Relaxed structures: Fm-3m CdF2(111) on P63mc ZnO(0001)B

3 cells of CdF2(111) on 4 of ZnO(0001)B, with [11-2] along [11-20]; the film is strained by −1.9% and −1.9% in the plane and +2.7% along its normal. The learned potential PET-MAD placed the film on the substrate, for up to three pairs of terminations. DFT then relaxed up to 6 Å on each side of the interface, with the rest of the substrate held and the rest of the film rigid, and the same atoms of each slab alone.

The interface (18 Cd, 36 F, 36 O and 36 Zn atoms), relaxed in r2SCAN+rVV10:
126
Lattice="6.4641 0 0 3.232 5.5981 0 0 0 56" pbc="T T F"
O 6.467 0.006 7.205
Zn 1.461 0.849 8.232
Zn 5.008 0.847 8.23
Zn 3.236 3.92 8.229
O 3.234 1.876 8.664
Zn 6.466 3.741 8.867
O 6.465 1.903 9.124
O 4.874 4.66 9.129
O 8.056 4.659 9.127
Zn 3.234 1.869 10.743
Zn 6.466 1.839 11.073
Zn 4.822 4.685 11.078
Zn 8.108 4.684 11.076
O 1.668 0.968 11.609
O 4.8 0.967 11.608
O 3.234 3.676 11.608
O 6.465 3.735 11.645
Zn 1.616 0.933 13.588
Zn 4.848 0.933 13.588
Zn 3.232 3.732 13.588
Zn 6.464 3.732 13.588
O 3.232 1.866 14.214
O 6.464 1.866 14.214
O 4.848 4.665 14.214
O 8.08 4.665 14.214
Zn 3.232 1.866 16.189
Zn 6.464 1.866 16.189
Zn 4.848 4.665 16.189
Zn 8.08 4.665 16.189
O 1.616 0.933 16.815
O 4.848 0.933 16.815
O 3.232 3.732 16.815
O 6.464 3.732 16.815
Zn 1.616 0.933 18.79
Zn 4.848 0.933 18.79
Zn 3.232 3.732 18.79
Zn 6.464 3.732 18.79
O 3.232 1.866 19.416
O 6.464 1.866 19.416
O 4.848 4.665 19.416
O 8.08 4.665 19.416
Zn 3.232 1.866 21.391
Zn 6.464 1.866 21.391
Zn 4.848 4.665 21.391
Zn 8.08 4.665 21.391
O 1.616 0.933 22.017
O 4.848 0.933 22.017
O 3.232 3.732 22.017
O 6.464 3.732 22.017
Zn 1.616 0.933 23.992
Zn 4.848 0.933 23.992
Zn 3.232 3.732 23.992
Zn 6.464 3.732 23.992
O 3.232 1.866 24.618
O 6.464 1.866 24.618
O 4.848 4.665 24.618
O 8.08 4.665 24.618
Zn 3.242 1.82 26.586
Zn 6.501 1.894 26.586
Zn 4.807 4.679 26.586
Zn 8.082 4.664 26.586
O 1.618 0.932 27.218
O 4.893 0.926 27.216
O 3.208 3.697 27.216
O 6.449 3.77 27.216
Zn 1.62 0.931 29.242
Zn 5 1.083 29.163
Zn 3.292 3.526 29.163
Zn 6.262 3.782 29.163
O 3.309 1.716 29.786
O 6.56 2 29.787
O 4.687 4.675 29.786
F 8.083 4.663 29.827
F 1.622 0.931 31.751
F 4.854 2.797 31.766
Cd 3.715 1.039 32.067
Cd 6.947 2.689 32.068
Cd 3.901 4.663 32.067
F 5.748 0.61 32.813
F 2.513 3.117 32.812
F 6.302 4.665 32.811
F 3.722 1.031 34.415
F 6.952 2.699 34.415
F 3.892 4.663 34.413
Cd 5.918 0.905 35.215
Cd 2.686 2.823 35.215
Cd 5.962 4.664 35.215
F 1.623 0.931 36.04
F 4.856 2.797 36.039
F 8.088 4.664 35.977
F 5.933 0.932 37.573
F 2.701 2.798 37.573
F 5.933 4.664 37.573
Cd 1.623 0.932 38.384
Cd 4.855 2.798 38.384
Cd 8.087 4.664 38.384
F 3.777 0.931 39.194
F 7.009 2.797 39.194
F 3.777 4.663 39.194
F 1.624 0.932 40.763
F 4.856 2.798 40.763
F 8.088 4.664 40.763
Cd 3.778 0.932 41.574
Cd 7.01 2.798 41.574
Cd 3.778 4.664 41.574
F 5.932 0.931 42.384
F 2.7 2.797 42.384
F 5.932 4.663 42.384
F 3.778 0.93 43.936
F 7.01 2.796 43.936
F 3.778 4.662 43.936
Cd 5.933 0.931 44.752
Cd 2.701 2.797 44.752
Cd 5.933 4.663 44.752
F 1.626 0.931 45.545
F 4.858 2.797 45.545
F 8.09 4.663 45.545
F 5.934 0.934 47.099
F 2.702 2.8 47.099
F 5.934 4.666 47.099
Cd 1.624 0.932 47.929
Cd 4.856 2.798 47.929
Cd 8.088 4.664 47.929
F 3.777 0.932 48.753
F 7.009 2.798 48.753
F 3.777 4.664 48.753

The strained slab of Fm-3m CdF2(111) alone (18 Cd and 36 F atoms), relaxed in r2SCAN+rVV10:
54
Lattice="6.4641 0 0 3.232 5.5981 0 0 0 30.72" pbc="T T F"
F 1.628 0.933 6.594
F 4.86 2.8 6.594
F 8.092 4.666 6.594
Cd 3.783 0.934 7.418
Cd 7.015 2.8 7.418
Cd 3.783 4.666 7.418
F 5.938 0.934 8.226
F 2.705 2.8 8.226
F 5.937 4.666 8.226
F 3.782 0.933 9.782
F 7.014 2.799 9.782
F 3.782 4.666 9.782
Cd 5.937 0.933 10.592
Cd 2.705 2.8 10.592
Cd 5.937 4.665 10.592
F 1.628 0.934 11.399
F 4.859 2.799 11.399
F 8.091 4.666 11.399
F 5.936 0.934 12.952
F 2.704 2.8 12.952
F 5.936 4.666 12.952
Cd 1.626 0.933 13.763
Cd 4.858 2.799 13.763
Cd 8.09 4.665 13.763
F 3.78 0.933 14.573
F 7.012 2.799 14.573
F 3.78 4.665 14.573
F 1.627 0.934 16.142
F 4.859 2.8 16.142
F 8.091 4.666 16.142
Cd 3.781 0.933 16.953
Cd 7.013 2.799 16.953
Cd 3.781 4.665 16.953
F 5.935 0.933 17.763
F 2.703 2.799 17.763
F 5.935 4.665 17.763
F 3.781 0.932 19.315
F 7.013 2.798 19.315
F 3.781 4.664 19.315
Cd 5.936 0.933 20.131
Cd 2.704 2.799 20.131
Cd 5.936 4.665 20.131
F 1.629 0.933 20.924
F 4.861 2.799 20.924
F 8.093 4.665 20.924
F 5.937 0.935 22.478
F 2.705 2.801 22.478
F 5.937 4.667 22.478
Cd 1.627 0.934 23.308
Cd 4.859 2.8 23.308
Cd 8.091 4.666 23.308
F 3.78 0.934 24.132
F 7.012 2.8 24.132
F 3.78 4.666 24.132

The interface (18 Cd, 36 F, 36 O and 36 Zn atoms), relaxed in r2SCAN+rVV10:
126
Lattice="6.4641 0 0 3.232 5.5981 0 0 0 56" pbc="T T F"
Zn 3.262 1.895 7.178
Zn 6.437 1.898 7.184
Zn 4.85 4.635 7.183
O 1.617 0.942 7.438
O 4.85 0.963 7.451
O 3.241 3.739 7.451
O 6.46 3.741 7.455
Zn 4.848 0.887 9.385
Zn 3.189 3.76 9.389
Zn 6.507 3.761 9.392
Zn 1.617 0.937 9.523
O 3.239 1.874 10.065
O 6.459 1.873 10.065
O 4.848 4.663 10.066
O 8.081 4.67 10.104
Zn 3.232 1.866 12.04
Zn 6.464 1.866 12.04
Zn 4.848 4.665 12.04
Zn 8.08 4.665 12.04
O 1.616 0.933 12.665
O 4.848 0.933 12.665
O 3.232 3.732 12.665
O 6.464 3.732 12.665
Zn 1.616 0.933 14.641
Zn 4.848 0.933 14.641
Zn 3.232 3.732 14.641
Zn 6.464 3.732 14.641
O 3.232 1.866 15.266
O 6.464 1.866 15.266
O 4.848 4.665 15.266
O 8.08 4.665 15.266
Zn 3.232 1.866 17.242
Zn 6.464 1.866 17.242
Zn 4.848 4.665 17.242
Zn 8.08 4.665 17.242
O 1.616 0.933 17.867
O 4.848 0.933 17.867
O 3.232 3.732 17.867
O 6.464 3.732 17.867
Zn 1.616 0.933 19.843
Zn 4.848 0.933 19.843
Zn 3.232 3.732 19.843
Zn 6.464 3.732 19.843
O 3.232 1.866 20.468
O 6.464 1.866 20.468
O 4.848 4.665 20.468
O 8.08 4.665 20.468
Zn 3.232 1.866 22.444
Zn 6.464 1.866 22.444
Zn 4.848 4.665 22.444
Zn 8.08 4.665 22.444
O 1.616 0.933 23.069
O 4.848 0.933 23.069
O 3.232 3.732 23.069
O 6.464 3.732 23.069
Zn 1.61 0.932 25.011
Zn 4.84 0.887 25.056
Zn 3.187 3.757 25.056
Zn 6.498 3.751 25.056
O 3.229 1.87 25.6
O 6.453 1.865 25.604
O 4.844 4.659 25.602
O 8.072 4.664 25.846
Zn 3.118 1.818 27.543
Zn 6.548 1.8 27.55
Zn 4.845 4.777 27.547
Zn 8.065 4.665 27.943
O 1.608 0.931 28.227
O 4.827 1.039 28.321
O 3.312 3.689 28.318
O 6.363 3.669 28.327
Zn 4.831 2.798 29.222
F 4.753 2.827 31.169
F 7.976 4.697 31.246
F 1.509 0.967 31.32
Cd 3.633 0.899 32.059
Cd 6.975 2.835 32.064
Cd 3.627 4.758 32.054
F 2.679 2.84 32.847
F 5.784 4.619 32.849
F 5.77 1.034 32.852
F 3.643 0.937 34.41
F 6.934 2.829 34.411
F 3.651 4.73 34.41
Cd 5.815 0.972 35.234
Cd 2.596 2.833 35.236
Cd 5.815 4.691 35.235
F 1.51 0.966 36.039
F 4.743 2.832 36.016
F 7.974 4.699 36.035
F 5.82 0.967 37.591
F 2.588 2.833 37.591
F 5.82 4.699 37.591
Cd 1.51 0.967 38.402
Cd 4.742 2.833 38.402
Cd 7.974 4.699 38.402
F 3.665 0.966 39.212
F 6.897 2.832 39.212
F 3.665 4.698 39.212
F 1.511 0.967 40.781
F 4.743 2.833 40.781
F 7.975 4.699 40.781
Cd 3.665 0.967 41.592
Cd 6.897 2.833 41.592
Cd 3.665 4.699 41.592
F 5.819 0.966 42.402
F 2.587 2.832 42.402
F 5.819 4.698 42.402
F 3.665 0.965 43.954
F 6.897 2.831 43.954
F 3.665 4.697 43.954
Cd 5.82 0.966 44.77
Cd 2.588 2.832 44.77
Cd 5.821 4.698 44.77
F 1.513 0.966 45.563
F 4.745 2.832 45.563
F 7.977 4.698 45.563
F 5.821 0.968 47.117
F 2.589 2.834 47.117
F 5.821 4.7 47.117
Cd 1.511 0.967 47.947
Cd 4.743 2.833 47.947
Cd 7.975 4.699 47.947
F 3.664 0.967 48.771
F 6.896 2.833 48.771
F 3.664 4.699 48.771
